Relaxed structures: P63/mmc Zr(10-10) on Fm-3m ZrB12(100)

5 cells of Zr(10-10) on 3 of ZrB12(100), with [0001] along [011]; the film is strained by +1.6% and −3.1% in the plane and +1.0% along its normal. The learned potential PET-MAD placed the film on the substrate, for up to three pairs of terminations. DFT then relaxed up to 6 Å on each side of the interface, with the rest of the substrate held and the rest of the film rigid, and the same atoms of each slab alone.

The interface (B108Zr59), relaxed in r2SCAN+rVV10:
167
Lattice="5.2242 0 0 0 15.6727 0 0 0 38.4" pbc="T T F"
B 3.676 0.275 7.54
B 4.969 1.526 7.531
B 3.676 5.499 7.54
B 4.969 6.75 7.531
B 3.676 10.723 7.54
B 4.969 11.975 7.531
B 2.029 0.072 7.76
B 5.166 3.155 7.812
B 2.029 5.296 7.76
B 5.166 8.38 7.812
B 2.029 10.52 7.76
B 5.166 13.604 7.812
Zr 2.651 2.558 7.964
Zr 2.651 7.782 7.964
Zr 2.651 13.007 7.964
B 0.992 4.239 8.686
B 0.992 9.463 8.686
B 0.992 14.687 8.686
B 0.922 0.889 8.775
B 4.322 4.308 8.765
B 0.922 6.114 8.775
B 4.322 9.532 8.765
B 0.922 11.338 8.775
B 4.322 14.756 8.765
B 4.394 0.838 9.008
B 4.394 6.062 9.008
B 4.394 11.286 9.008
B 1.74 3.482 10.037
B 1.74 8.707 10.037
B 1.74 13.931 10.037
B 1.733 1.701 10.069
B 3.524 3.491 10.061
B 1.733 6.925 10.069
B 3.524 8.715 10.061
B 1.733 12.15 10.069
B 3.524 13.94 10.061
B 3.518 1.706 10.163
B 3.518 6.931 10.163
B 3.518 12.155 10.163
Zr 0.007 0.004 11.316
B 0.857 2.624 11.325
B 2.602 4.366 11.323
Zr 0.007 5.228 11.316
B 0.857 7.848 11.325
B 2.602 9.59 11.323
Zr 0.007 10.452 11.316
B 0.857 13.072 11.325
B 2.602 14.814 11.323
B 2.579 0.823 11.35
B 4.399 2.647 11.351
B 2.579 6.048 11.35
B 4.399 7.872 11.351
B 2.579 11.272 11.35
B 4.399 13.096 11.351
B 1.726 1.726 12.592
B 3.498 1.726 12.592
B 1.726 3.498 12.592
B 3.498 3.498 12.592
B 1.726 6.95 12.592
B 3.498 6.95 12.592
B 1.726 8.723 12.592
B 3.498 8.723 12.592
B 1.726 12.174 12.592
B 3.498 12.174 12.592
B 1.726 13.947 12.592
B 3.498 13.947 12.592
B 0.885 0.89 13.804
B 4.327 0.897 13.797
B 0.891 4.329 13.784
B 4.341 4.34 13.761
B 0.882 6.113 13.764
B 4.339 6.113 13.768
B 0.908 9.544 13.818
B 4.34 9.563 13.8
B 0.878 11.314 13.777
B 4.322 11.324 13.793
B 0.911 14.792 13.809
B 4.344 14.809 13.775
Zr 2.605 13.07 14.834
Zr 2.567 2.698 14.943
Zr 2.64 7.76 14.941
B 5.219 3.441 15.03
B 1.776 5.25 15.014
B 3.454 5.211 15.013
B 5.212 7.003 15.031
B 5.191 12.215 15.025
B 0.018 13.899 15.022
B 1.781 0.019 15.092
B 3.469 0.058 15.078
B 5.183 1.746 15.068
B 0.022 8.697 15.068
B 1.768 10.412 15.08
B 3.456 10.447 15.094
B 0.999 11.497 16.238
B 4.229 14.629 16.236
B 0.991 1.025 16.339
B 4.272 4.227 16.256
B 0.833 4.439 16.299
B 4.39 6.01 16.306
B 0.95 6.225 16.256
B 4.237 9.43 16.343
B 4.506 11.194 16.42
B 0.725 14.929 16.411
B 4.526 0.685 16.499
B 0.702 9.767 16.495
B 2.001 12.443 17.284
B 3.228 13.676 17.276
B 3.389 3.257 17.391
B 1.835 7.193 17.387
B 1.985 1.946 17.453
B 1.692 3.673 17.537
B 3.529 6.776 17.542
B 3.242 8.505 17.451
B 3.539 1.451 17.695
B 1.686 8.995 17.687
B 3.607 12.012 17.681
B 1.626 14.117 17.672
Zr 5.212 5.219 18.506
Zr 4.902 14.796 18.65
Zr 0.32 11.321 18.657
Zr 0.067 2.234 18.865
Zr 5.157 8.21 18.861
Zr 2.321 0.381 19.578
Zr 2.898 10.093 19.558
Zr 2.607 13.074 19.638
Zr 2.6 3.504 19.691
Zr 2.619 6.969 19.686
Zr 5.124 0.508 21.571
Zr 5.219 3.71 21.618
Zr 5.223 6.707 21.613
Zr 0.078 9.903 21.57
Zr 5.221 13.044 21.551
Zr 2.547 2.057 22.524
Zr 2.663 8.37 22.522
Zr 2.606 5.214 22.587
Zr 2.63 11.486 22.563
Zr 2.58 14.612 22.565
Zr 5.216 2.076 24.374
Zr 5.216 5.21 24.374
Zr 5.216 8.345 24.374
Zr 5.216 11.48 24.374
Zr 5.216 14.614 24.374
Zr 2.605 0.513 25.385
Zr 2.605 3.648 25.385
Zr 2.605 6.783 25.385
Zr 2.605 9.917 25.385
Zr 2.605 13.052 25.385
Zr 5.212 0.508 27.185
Zr 5.212 3.642 27.185
Zr 5.212 6.777 27.185
Zr 5.212 9.912 27.185
Zr 5.212 13.046 27.185
Zr 2.602 2.076 28.187
Zr 2.602 5.21 28.187
Zr 2.602 8.345 28.187
Zr 2.602 11.48 28.187
Zr 2.602 14.614 28.187
Zr 5.216 2.065 29.92
Zr 5.216 5.2 29.92
Zr 5.216 8.334 29.92
Zr 5.216 11.469 29.92
Zr 5.216 14.603 29.92
Zr 2.6 0.507 30.893
Zr 2.6 3.641 30.893
Zr 2.6 6.776 30.893
Zr 2.6 9.91 30.893
Zr 2.6 13.045 30.893

The strained slab of P63/mmc Zr(10-10) alone (Zr50), relaxed in r2SCAN+rVV10:
50
Lattice="5.2242 0 0 0 15.6727 0 0 0 25.6" pbc="T T F"
Zr 5.212 2.074 6.795
Zr 5.209 5.207 6.79
Zr 5.213 8.341 6.795
Zr 5.202 11.477 6.794
Zr 5.218 14.61 6.793
Zr 2.601 0.506 7.747
Zr 2.605 3.642 7.746
Zr 2.6 6.774 7.747
Zr 2.604 9.91 7.748
Zr 2.603 13.045 7.747
Zr 5.213 0.505 9.473
Zr 5.217 3.641 9.474
Zr 5.214 6.774 9.473
Zr 5.217 9.909 9.474
Zr 5.216 13.043 9.473
Zr 2.604 2.074 10.532
Zr 2.604 5.208 10.533
Zr 2.604 8.343 10.533
Zr 2.605 11.477 10.534
Zr 2.603 14.612 10.534
Zr 5.218 2.07 12.315
Zr 5.218 5.205 12.315
Zr 5.218 8.339 12.315
Zr 5.218 11.474 12.315
Zr 5.218 14.608 12.315
Zr 2.606 0.508 13.326
Zr 2.606 3.643 13.326
Zr 2.606 6.777 13.326
Zr 2.606 9.912 13.326
Zr 2.606 13.046 13.326
Zr 5.213 0.502 15.126
Zr 5.213 3.637 15.126
Zr 5.213 6.771 15.126
Zr 5.213 9.906 15.126
Zr 5.213 13.04 15.126
Zr 2.603 2.07 16.128
Zr 2.603 5.205 16.128
Zr 2.603 8.339 16.128
Zr 2.603 11.474 16.128
Zr 2.603 14.609 16.128
Zr 5.217 2.059 17.861
Zr 5.217 5.194 17.861
Zr 5.217 8.329 17.861
Zr 5.217 11.463 17.861
Zr 5.217 14.598 17.861
Zr 2.602 0.501 18.834
Zr 2.602 3.636 18.834
Zr 2.602 6.77 18.834
Zr 2.602 9.905 18.834
Zr 2.602 13.039 18.834

The interface (B108Zr59), relaxed in r2SCAN+rVV10:
167
Lattice="5.2242 0 0 0 15.6727 0 0 0 38.4" pbc="T T F"
B 0.999 0.994 7.433
B 4.235 4.23 7.432
B 0.999 6.218 7.433
B 4.235 9.454 7.432
B 0.999 11.442 7.433
B 4.235 14.678 7.432
B 4.634 0.591 7.502
B 0.591 4.636 7.491
B 4.634 5.815 7.502
B 0.591 9.86 7.491
B 4.634 11.039 7.502
B 0.591 15.084 7.491
B 1.963 1.96 8.276
B 3.266 3.268 8.28
B 1.963 7.184 8.276
B 3.266 8.492 8.28
B 1.963 12.409 8.276
B 3.266 13.716 8.28
B 3.645 1.582 8.483
B 1.581 3.642 8.476
B 3.645 6.807 8.483
B 1.581 8.866 8.476
B 3.645 12.031 8.483
B 1.581 14.091 8.476
B 2.582 0.85 9.69
B 0.852 2.583 9.691
B 4.378 2.639 9.691
B 2.632 4.377 9.692
B 2.582 6.074 9.69
B 0.852 7.808 9.691
B 4.378 7.863 9.691
B 2.632 9.601 9.692
B 2.582 11.299 9.69
B 0.852 13.032 9.691
B 4.378 13.088 9.691
B 2.632 14.825 9.692
Zr 0.001 5.222 9.933
Zr 0.001 10.446 9.933
Zr 0.001 15.67 9.933
B 1.718 1.715 10.956
B 3.487 1.74 10.965
B 1.741 3.483 10.97
B 3.51 3.511 10.952
B 1.718 6.939 10.956
B 3.487 6.964 10.965
B 1.741 8.707 10.97
B 3.51 8.736 10.952
B 1.718 12.164 10.956
B 3.487 12.188 10.965
B 1.741 13.931 10.97
B 3.51 13.96 10.952
B 0.886 0.886 12.169
B 4.338 0.886 12.169
B 0.886 4.338 12.169
B 4.338 4.338 12.169
B 0.886 6.111 12.169
B 4.338 6.111 12.169
B 0.886 9.562 12.169
B 4.338 9.562 12.169
B 0.886 11.335 12.169
B 4.338 11.335 12.169
B 0.886 14.786 12.169
B 4.338 14.786 12.169
Zr 2.588 7.881 13.348
Zr 2.577 13.009 13.343
B 5.209 1.774 13.378
Zr 2.626 2.618 13.416
B 5.207 3.451 13.377
B 1.799 5.28 13.416
B 3.431 10.448 13.432
B 1.804 15.617 13.415
B 3.478 5.323 13.461
B 5.202 6.985 13.471
B 0.005 8.682 13.453
B 1.745 10.449 13.472
B 0.006 12.217 13.452
B 5.194 13.914 13.471
B 3.483 15.568 13.461
B 0.875 0.865 14.588
B 4.367 0.877 14.624
B 0.878 4.35 14.584
B 4.37 4.357 14.629
B 0.94 6.118 14.716
B 4.306 9.559 14.697
B 4.299 11.349 14.691
B 0.957 14.768 14.707
B 4.404 6.12 14.817
B 0.867 9.545 14.765
B 0.862 11.35 14.768
B 4.423 14.791 14.831
B 1.703 1.766 15.672
B 3.521 1.77 15.705
B 1.707 3.455 15.674
B 3.523 3.458 15.703
B 3.451 8.717 15.894
B 3.444 12.189 15.895
B 1.729 6.878 15.995
B 1.669 8.654 16.008
B 1.663 12.24 16.009
B 1.742 14.013 15.993
B 3.648 6.874 16.223
B 3.661 14.029 16.23
Zr 0.005 0.323 16.911
B 2.593 1.103 16.898
B 2.591 4.121 16.899
Zr 0.015 4.911 16.903
Zr 5.085 10.447 16.906
B 2.555 5.838 17.162
B 2.555 15.059 17.163
B 2.64 9.542 17.253
B 2.638 11.355 17.254
B 1.594 2.611 17.37
B 3.583 2.611 17.394
B 4.02 8.225 17.415
B 4.021 12.671 17.417
B 3.882 6.667 18.1
B 3.886 14.228 18.105
Zr 1.378 7.591 18.322
Zr 1.381 13.31 18.322
Zr 2.522 0.806 19.163
Zr 2.528 4.429 19.165
Zr 5.154 2.612 19.501
Zr 1.811 10.451 19.493
Zr 4.114 8.667 19.749
Zr 4.114 12.232 19.755
Zr 4.973 5.693 20.194
Zr 4.963 15.203 20.199
Zr 1.615 8.658 21.685
Zr 1.614 12.241 21.689
Zr 2.018 2.614 21.797
Zr 2.077 5.741 21.982
Zr 2.077 15.157 21.979
Zr 4.269 10.449 22.565
Zr 4.616 1.086 22.814
Zr 4.617 4.142 22.814
Zr 4.545 7.297 22.884
Zr 4.541 13.603 22.886
Zr 1.94 1.043 24.638
Zr 1.94 4.178 24.638
Zr 1.94 7.312 24.638
Zr 1.94 10.447 24.638
Zr 1.94 13.582 24.638
Zr 4.552 2.616 25.649
Zr 4.552 5.75 25.649
Zr 4.552 8.885 25.649
Zr 4.552 12.019 25.649
Zr 4.552 15.154 25.649
Zr 1.935 2.61 27.45
Zr 1.935 5.745 27.45
Zr 1.935 8.879 27.45
Zr 1.935 12.014 27.45
Zr 1.935 15.148 27.45
Zr 4.549 1.044 28.451
Zr 4.549 4.178 28.451
Zr 4.549 7.313 28.451
Zr 4.549 10.447 28.451
Zr 4.549 13.582 28.451
Zr 1.939 1.033 30.184
Zr 1.939 4.167 30.184
Zr 1.939 7.302 30.184
Zr 1.939 10.436 30.184
Zr 1.939 13.571 30.184
Zr 4.548 2.609 31.157
Zr 4.548 5.743 31.157
Zr 4.548 8.878 31.157
Zr 4.548 12.012 31.157
Zr 4.548 15.147 31.157
